Relaxed structures from a DFT study of the Σ15 (5-12)[11-2] symmetric tilt grain boundary in fcc Ir

They can include metastable forms and reference structures, such as a clean host or a free molecule. Learned potentials proposed many of the starting structures, and made any amorphous part.

One form of the boundary (Ir68), relaxed in r2SCAN:
68
Lattice="4.7091 0 0 0 8.5976 0 0 0 24.5696" pbc="T T T"
Ir 3.122 1.753 0.202
Ir 2.346 4.294 0.527
Ir 1.571 6.833 0.855
Ir 0.779 0.878 1.214
Ir 4.69 3.445 1.61
Ir 3.922 5.968 1.93
Ir 3.135 0.005 2.252
Ir 2.339 2.617 2.65
Ir 1.553 5.124 3.015
Ir 0.813 7.71 3.253
Ir 0.004 1.78 3.658
Ir 3.886 4.224 4.22
Ir 3.137 6.828 4.343
Ir 2.324 0.912 4.724
Ir 1.518 3.393 5.29
Ir 0.759 6.027 5.372
Ir 4.641 0.038 5.486
Ir 3.726 2.489 6.589
Ir 3.104 5.201 6.674
Ir 2.317 7.775 6.671
Ir 4.645 0.063 7.852
Ir 0.77 6.035 7.972
Ir 1.555 3.402 8.07
Ir 2.332 0.921 8.614
Ir 3.149 6.84 8.996
Ir 3.915 4.239 9.141
Ir 0.019 1.791 9.688
Ir 0.824 7.722 10.085
Ir 1.571 5.132 10.322
Ir 2.354 2.626 10.686
Ir 3.149 0.017 11.088
Ir 3.94 5.982 11.411
Ir 4.706 3.456 11.735
Ir 0.795 0.885 12.126
Ir 1.587 6.845 12.487
Ir 2.363 4.304 12.812
Ir 3.138 1.765 13.14
Ir 3.93 7.72 13.499
Ir 0.019 5.153 13.895
Ir 0.787 2.63 14.215
Ir 1.574 8.593 14.536
Ir 2.37 5.981 14.935
Ir 3.156 3.473 15.299
Ir 3.897 0.888 15.538
Ir 4.705 6.817 15.943
Ir 0.823 4.374 16.505
Ir 1.572 1.77 16.628
Ir 2.385 7.686 17.009
Ir 3.191 5.204 17.575
Ir 3.95 2.571 17.657
Ir 0.069 8.559 17.771
Ir 0.983 6.109 18.874
Ir 2.392 0.822 18.956
Ir 1.605 3.397 18.958
Ir 0.064 8.535 20.137
Ir 3.939 2.563 20.257
Ir 3.154 5.196 20.355
Ir 2.377 7.676 20.899
Ir 1.56 1.758 21.281
Ir 0.794 4.359 21.426
Ir 4.69 6.807 21.973
Ir 3.885 0.875 22.37
Ir 3.138 3.466 22.606
Ir 2.355 5.971 22.971
Ir 1.56 8.581 23.373
Ir 0.769 2.616 23.695
Ir 0.003 5.141 24.02
Ir 3.914 7.712 24.411

One form of the boundary (Ir68), relaxed in r2SCAN:
68
Lattice="4.7091 0 0 0 8.5976 0 0 0 24.6614" pbc="T T T"
Ir 3.513 0.482 0.195
Ir 2.723 3.07 0.555
Ir 1.957 5.632 0.866
Ir 1.164 8.198 1.222
Ir 0.368 2.225 1.596
Ir 4.306 4.766 1.95
Ir 3.536 7.327 2.262
Ir 2.726 1.357 2.616
Ir 1.943 3.937 2.997
Ir 1.185 6.462 3.324
Ir 0.373 0.502 3.653
Ir 4.304 3.084 4.073
Ir 3.519 5.579 4.453
Ir 2.744 8.212 4.664
Ir 1.953 2.26 5.111
Ir 1.164 4.731 5.524
Ir 0.344 7.36 5.636
Ir 4.256 1.372 6.062
Ir 1.871 0.457 6.92
Ir 2.721 6.523 6.881
Ir 3.458 3.806 6.989
Ir 0.363 7.283 8.141
Ir 1.169 4.633 8.221
Ir 1.991 2.153 8.687
Ir 2.759 8.095 9.106
Ir 3.522 5.466 9.258
Ir 4.348 2.945 9.593
Ir 0.386 0.406 10.079
Ir 1.203 6.36 10.437
Ir 1.98 3.833 10.761
Ir 2.761 1.273 11.101
Ir 3.558 7.234 11.499
Ir 4.339 4.677 11.781
Ir 0.402 2.118 12.123
Ir 1.196 8.116 12.525
Ir 1.986 5.528 12.886
Ir 2.752 2.966 13.196
Ir 3.546 0.4 13.553
Ir 4.341 6.373 13.926
Ir 0.403 3.832 14.281
Ir 1.173 1.271 14.592
Ir 1.983 7.24 14.947
Ir 2.766 4.661 15.328
Ir 3.524 2.136 15.655
Ir 4.336 8.095 15.984
Ir 0.405 5.513 16.404
Ir 1.19 3.018 16.784
Ir 1.965 0.386 16.995
Ir 2.756 6.338 17.442
Ir 3.545 3.867 17.855
Ir 4.365 1.238 17.966
Ir 0.453 7.226 18.393
Ir 1.988 2.075 19.212
Ir 1.251 4.792 19.32
Ir 2.838 8.141 19.251
Ir 4.346 1.315 20.472
Ir 3.54 3.965 20.552
Ir 2.718 6.445 21.017
Ir 1.95 0.502 21.437
Ir 1.187 3.132 21.589
Ir 0.361 5.652 21.924
Ir 4.323 8.192 22.41
Ir 3.507 2.238 22.767
Ir 2.73 4.764 23.092
Ir 1.948 7.324 23.432
Ir 1.152 1.364 23.83
Ir 0.37 3.92 24.111
Ir 4.307 6.48 24.453

One form of the boundary (Ir68), relaxed in r2SCAN:
68
Lattice="4.7091 0 0 0 8.5976 0 0 0 24.5903" pbc="T T T"
Ir 3.52 8.183 0.18
Ir 2.725 2.19 0.536
Ir 1.962 4.731 0.898
Ir 1.166 7.304 1.216
Ir 0.381 1.32 1.563
Ir 4.34 3.876 1.963
Ir 3.503 6.433 2.267
Ir 2.733 0.473 2.597
Ir 1.988 3.008 3.062
Ir 1.133 5.579 3.373
Ir 0.316 8.196 3.607
Ir 4.392 2.148 4.035
Ir 3.486 4.747 4.432
Ir 2.648 7.374 4.567
Ir 0.976 4.134 5.738
Ir 1.046 0.654 5.805
Ir 2.681 2.363 5.823
Ir 0.269 6.628 5.799
Ir 2.664 7.353 7.038
Ir 3.519 4.714 7.165
Ir 4.414 2.127 7.59
Ir 0.338 8.171 8.001
Ir 1.162 5.534 8.206
Ir 2.019 2.978 8.566
Ir 2.758 0.441 9.015
Ir 3.534 6.396 9.33
Ir 4.37 3.85 9.645
Ir 0.408 1.291 10.05
Ir 1.197 7.272 10.384
Ir 1.99 4.705 10.707
Ir 2.755 2.159 11.077
Ir 3.55 8.145 11.425
Ir 4.34 5.558 11.788
Ir 0.399 3.012 12.116
Ir 1.189 0.415 12.475
Ir 1.984 6.407 12.831
Ir 2.747 3.867 13.193
Ir 3.543 1.293 13.512
Ir 4.328 7.278 13.858
Ir 0.369 4.722 14.258
Ir 1.206 2.164 14.562
Ir 1.976 8.125 14.892
Ir 2.721 5.59 15.357
Ir 3.576 3.019 15.668
Ir 4.393 0.401 15.902
Ir 0.317 6.45 16.33
Ir 1.224 3.85 16.727
Ir 2.061 1.224 16.863
Ir 3.734 4.464 18.034
Ir 4.44 1.97 18.094
Ir 2.028 6.234 18.118
Ir 3.663 7.944 18.1
Ir 2.045 1.244 19.333
Ir 1.19 3.884 19.461
Ir 0.295 6.471 19.885
Ir 4.371 0.426 20.296
Ir 3.548 3.063 20.501
Ir 2.69 5.619 20.861
Ir 1.951 8.157 21.31
Ir 1.175 2.202 21.625
Ir 0.34 4.748 21.94
Ir 4.301 7.306 22.345
Ir 3.512 1.326 22.679
Ir 2.719 3.893 23.002
Ir 1.954 6.438 23.372
Ir 1.159 0.452 23.72
Ir 0.369 3.039 24.083
Ir 4.31 5.585 24.411

One form of the boundary (Ir138), relaxed in r2SCAN:
138
Lattice="9.4182 0 0 0 8.5976 0 0 0 24.9913" pbc="T T T"
Ir 3.551 8.171 0.027
Ir 8.257 8.17 0.079
Ir 2.759 2.205 0.417
Ir 7.464 2.174 0.477
Ir 6.684 4.737 0.807
Ir 1.984 4.769 0.757
Ir 1.206 7.304 1.099
Ir 5.916 7.3 1.117
Ir 0.402 1.327 1.466
Ir 5.111 1.328 1.486
Ir 4.328 3.925 1.839
Ir 9.038 3.922 1.842
Ir 8.261 6.426 2.193
Ir 3.565 6.45 2.182
Ir 2.79 0.428 2.432
Ir 7.466 0.458 2.53
Ir 1.992 3.11 2.828
Ir 6.686 3.061 2.925
Ir 1.189 5.557 3.338
Ir 5.893 5.557 3.33
Ir 0.401 8.143 3.512
Ir 5.132 8.181 3.552
Ir 4.338 2.241 3.953
Ir 9.007 2.243 3.951
Ir 3.535 4.715 4.42
Ir 8.243 4.699 4.414
Ir 2.734 7.34 4.514
Ir 7.44 7.327 4.54
Ir 1.919 1.374 4.638
Ir 6.628 1.378 4.942
Ir 4.271 0.465 5.812
Ir 8.958 0.454 5.82
Ir 0.364 6.495 5.798
Ir 5.078 6.505 5.807
Ir 1.05 3.786 5.899
Ir 5.765 3.756 6.009
Ir 1.875 1.281 6.975
Ir 2.706 7.3 7.088
Ir 7.42 7.303 7.071
Ir 8.187 4.641 7.164
Ir 3.493 4.669 7.164
Ir 4.301 2.15 7.713
Ir 8.987 2.207 7.682
Ir 0.357 8.084 8.092
Ir 5.116 8.125 8.053
Ir 1.131 5.505 8.243
Ir 5.855 5.498 8.227
Ir 6.648 2.981 8.59
Ir 1.967 3.066 8.738
Ir 7.43 0.419 9.055
Ir 2.773 0.359 9.171
Ir 3.534 6.396 9.423
Ir 8.218 6.383 9.415
Ir 4.291 3.877 9.763
Ir 9.015 3.87 9.77
Ir 0.364 1.284 10.123
Ir 5.098 1.279 10.098
Ir 1.165 7.252 10.516
Ir 5.885 7.251 10.478
Ir 1.959 4.727 10.825
Ir 6.645 4.687 10.778
Ir 7.436 2.129 11.104
Ir 2.727 2.143 11.157
Ir 8.227 8.132 11.524
Ir 3.524 8.132 11.572
Ir 4.303 5.562 11.896
Ir 9.023 5.556 11.892
Ir 0.366 2.989 12.206
Ir 5.083 2.986 12.196
Ir 5.867 0.426 12.523
Ir 1.161 0.427 12.574
Ir 6.66 6.392 12.913
Ir 1.954 6.423 12.973
Ir 7.434 3.829 13.253
Ir 2.734 3.861 13.303
Ir 3.502 1.298 13.613
Ir 8.213 1.293 13.594
Ir 4.307 7.27 13.982
Ir 9.017 7.271 13.961
Ir 0.38 4.676 14.338
Ir 5.09 4.672 14.335
Ir 5.853 2.147 14.677
Ir 1.157 2.171 14.689
Ir 6.628 8.17 14.928
Ir 1.952 8.14 15.026
Ir 7.426 5.487 15.324
Ir 2.732 5.537 15.421
Ir 3.526 3.04 15.826
Ir 8.229 3.04 15.834
Ir 4.287 0.417 16.048
Ir 9.018 0.454 16.008
Ir 0.411 6.354 16.447
Ir 5.08 6.356 16.448
Ir 1.175 3.899 16.909
Ir 5.883 3.883 16.916
Ir 1.979 1.271 17.036
Ir 6.684 1.257 17.009
Ir 7.499 7.224 17.134
Ir 2.79 7.22 17.437
Ir 4.34 2.093 18.302
Ir 9.054 2.103 18.293
Ir 0.46 8.143 18.316
Ir 5.147 8.133 18.307
Ir 8.368 4.812 18.394
Ir 3.653 4.841 18.504
Ir 7.543 7.317 19.471
Ir 1.998 1.295 19.566
Ir 6.712 1.297 19.584
Ir 5.925 3.928 19.66
Ir 1.231 3.957 19.66
Ir 0.432 6.391 20.177
Ir 5.117 6.447 20.209
Ir 4.302 0.473 20.549
Ir 9.061 0.514 20.588
Ir 3.563 3.1 20.722
Ir 8.288 3.093 20.739
Ir 2.77 5.617 21.086
Ir 7.451 5.532 21.234
Ir 1.988 8.178 21.55
Ir 6.645 8.238 21.667
Ir 1.2 2.215 21.911
Ir 5.884 2.202 21.919
Ir 0.403 4.727 22.266
Ir 5.127 4.721 22.259
Ir 4.32 7.318 22.594
Ir 9.054 7.314 22.619
Ir 3.534 1.346 22.974
Ir 8.253 1.346 23.011
Ir 2.773 3.911 23.273
Ir 7.459 3.87 23.321
Ir 1.982 6.469 23.6
Ir 6.691 6.455 23.652
Ir 1.191 0.465 24.02
Ir 5.894 0.466 24.068
Ir 0.395 3.041 24.388
Ir 5.115 3.036 24.392
Ir 4.336 5.611 24.692
Ir 9.052 5.608 24.701

One form of the boundary (Ir68), relaxed in r2SCAN:
68
Lattice="4.7091 0 0 0 8.5976 0 0 0 24.6313" pbc="T T T"
Ir 4.313 7.744 0.177
Ir 3.533 1.707 0.536
Ir 2.764 4.283 0.852
Ir 1.961 6.89 1.206
Ir 1.175 0.853 1.587
Ir 0.424 3.432 1.925
Ir 4.317 6.037 2.265
Ir 3.52 0 2.665
Ir 2.788 2.56 2.978
Ir 1.964 5.154 3.274
Ir 1.128 7.731 3.698
Ir 0.431 1.707 4.06
Ir 4.298 4.3 4.302
Ir 3.412 6.843 4.819
Ir 2.86 0.883 5.1
Ir 2.022 3.538 5.349
Ir 1.01 5.943 5.617
Ir 1.01 1.644 6.69
Ir 2.022 7.837 6.958
Ir 2.86 5.182 7.207
Ir 3.412 2.544 7.489
Ir 4.298 0.001 8.005
Ir 0.431 6.006 8.247
Ir 1.128 3.432 8.609
Ir 1.964 0.856 9.033
Ir 2.788 6.859 9.329
Ir 3.52 4.299 9.642
Ir 4.317 1.738 10.042
Ir 0.424 7.73 10.382
Ir 1.175 5.152 10.72
Ir 1.961 2.591 11.101
Ir 2.764 8.582 11.455
Ir 3.533 6.005 11.771
Ir 4.313 3.445 12.13
Ir 0.396 0.854 12.492
Ir 1.176 6.891 12.851
Ir 1.945 4.315 13.167
Ir 2.749 1.707 13.521
Ir 3.534 7.745 13.903
Ir 4.285 5.166 14.241
Ir 0.392 2.56 14.581
Ir 1.189 0 14.98
Ir 1.921 6.038 15.294
Ir 2.745 3.443 15.59
Ir 3.581 0.867 16.014
Ir 4.278 6.891 16.375
Ir 0.411 4.298 16.617
Ir 1.297 1.755 17.134
Ir 1.849 7.715 17.416
Ir 2.687 5.06 17.664
Ir 3.699 2.654 17.933
Ir 3.699 6.953 19.005
Ir 2.687 0.761 19.274
Ir 1.849 3.416 19.523
Ir 1.297 6.054 19.804
Ir 0.411 8.597 20.321
Ir 4.278 2.592 20.563
Ir 3.581 5.165 20.924
Ir 2.745 7.742 21.349
Ir 1.921 1.739 21.644
Ir 1.189 4.299 21.958
Ir 0.392 6.859 22.357
Ir 4.285 0.867 22.698
Ir 3.534 3.446 23.035
Ir 2.749 6.006 23.417
Ir 1.945 0.016 23.771
Ir 1.176 2.592 24.087
Ir 0.396 5.153 24.446

The cleaved cell (Ir68), relaxed in r2SCAN:
68
Lattice="4.7091 0 0 0 8.5976 0 0 0 37.6614" pbc="T T F"
Ir 0.364 7.193 7.078
Ir 1.151 4.681 7.417
Ir 1.936 2.139 7.719
Ir 2.747 8.113 7.975
Ir 3.518 5.497 8.205
Ir 4.314 2.93 8.548
Ir 0.384 0.409 8.917
Ir 1.228 6.43 9.381
Ir 2.018 3.817 9.712
Ir 2.773 1.237 10.037
Ir 3.56 7.269 10.424
Ir 4.349 4.679 10.728
Ir 0.405 2.093 11.065
Ir 1.194 8.118 11.455
Ir 1.984 5.523 11.777
Ir 2.755 2.956 12.121
Ir 3.548 0.401 12.491
Ir 4.331 6.39 12.839
Ir 0.403 3.841 13.19
Ir 1.175 1.285 13.525
Ir 1.979 7.251 13.881
Ir 2.763 4.666 14.253
Ir 3.529 2.144 14.592
Ir 4.333 8.099 14.916
Ir 0.4 5.519 15.315
Ir 1.186 3.031 15.713
Ir 1.962 0.397 15.926
Ir 2.754 6.345 16.362
Ir 3.541 3.878 16.782
Ir 4.364 1.244 16.895
Ir 0.454 7.227 17.322
Ir 1.993 2.077 18.139
Ir 2.84 8.142 18.179
Ir 1.256 4.805 18.268
Ir 4.359 1.317 19.396
Ir 3.555 3.966 19.479
Ir 2.727 6.447 19.952
Ir 1.957 0.502 20.365
Ir 1.197 3.14 20.512
Ir 0.368 5.658 20.852
Ir 4.329 8.195 21.338
Ir 3.513 2.249 21.689
Ir 2.729 4.774 22.032
Ir 1.95 7.331 22.366
Ir 1.162 1.368 22.744
Ir 0.378 3.916 23.051
Ir 4.309 6.486 23.386
Ir 3.522 0.502 23.766
Ir 2.729 3.077 24.15
Ir 1.955 5.642 24.475
Ir 1.167 8.214 24.813
Ir 0.377 2.219 25.185
Ir 4.308 4.771 25.533
Ir 3.532 7.349 25.872
Ir 2.736 1.329 26.219
Ir 1.95 3.912 26.592
Ir 1.185 6.511 26.915
Ir 0.394 0.49 27.251
Ir 4.314 3.053 27.631
Ir 3.564 5.64 27.936
Ir 2.768 8.243 28.28
Ir 1.925 2.23 28.749
Ir 1.151 4.76 29.101
Ir 0.349 7.312 29.464
Ir 4.285 1.341 29.686
Ir 3.482 3.962 29.939
Ir 2.697 6.5 30.243
Ir 1.909 0.411 30.583

The cleaved cell (Ir68), relaxed in r2SCAN:
68
Lattice="4.7091 0 0 0 8.5976 0 0 0 37.6614" pbc="T T F"
Ir 4.238 8.124 6.773
Ir 1.919 0.298 7.63
Ir 2.796 6.36 8.007
Ir 3.541 3.848 8.375
Ir 4.315 1.338 8.531
Ir 0.445 7.185 8.925
Ir 1.219 4.672 9.229
Ir 1.956 2.13 9.581
Ir 2.799 8.121 10.031
Ir 3.615 5.528 10.373
Ir 4.35 2.936 10.683
Ir 0.429 0.383 11.035
Ir 1.232 6.405 11.394
Ir 1.994 3.807 11.732
Ir 2.775 1.229 12.076
Ir 3.57 7.242 12.451
Ir 4.363 4.679 12.796
Ir 0.418 2.1 13.112
Ir 1.218 8.115 13.497
Ir 2.006 5.526 13.863
Ir 2.771 2.957 14.171
Ir 3.568 0.401 14.551
Ir 4.357 6.389 14.911
Ir 0.425 3.825 15.257
Ir 1.202 1.266 15.583
Ir 2.005 7.241 15.937
Ir 2.781 4.661 16.306
Ir 3.545 2.137 16.644
Ir 4.357 8.092 16.969
Ir 0.423 5.51 17.39
Ir 1.211 3.021 17.776
Ir 1.989 0.386 17.986
Ir 2.778 6.334 18.427
Ir 3.563 3.86 18.832
Ir 4.394 1.235 18.95
Ir 0.474 7.226 19.38
Ir 2.01 2.065 20.192
Ir 2.859 8.133 20.239
Ir 1.291 4.783 20.262
Ir 4.35 1.323 21.451
Ir 3.546 3.963 21.543
Ir 2.713 6.434 22.004
Ir 1.957 0.504 22.42
Ir 1.19 3.135 22.574
Ir 0.356 5.645 22.933
Ir 4.328 8.187 23.382
Ir 3.523 2.247 23.734
Ir 2.723 4.778 24.091
Ir 1.942 7.338 24.418
Ir 1.159 1.373 24.799
Ir 0.371 3.913 25.12
Ir 4.305 6.484 25.457
Ir 3.52 0.484 25.816
Ir 2.73 3.051 26.21
Ir 1.951 5.621 26.529
Ir 1.172 8.205 26.859
Ir 0.385 2.216 27.236
Ir 4.314 4.784 27.565
Ir 3.543 7.355 27.907
Ir 2.777 1.327 28.226
Ir 1.976 3.941 28.606
Ir 1.143 6.531 29.031
Ir 0.364 0.45 29.398
Ir 4.269 3.003 29.771
Ir 3.505 5.641 29.987
Ir 2.691 8.253 30.228
Ir 1.909 2.193 30.546
Ir 1.121 4.717 30.889
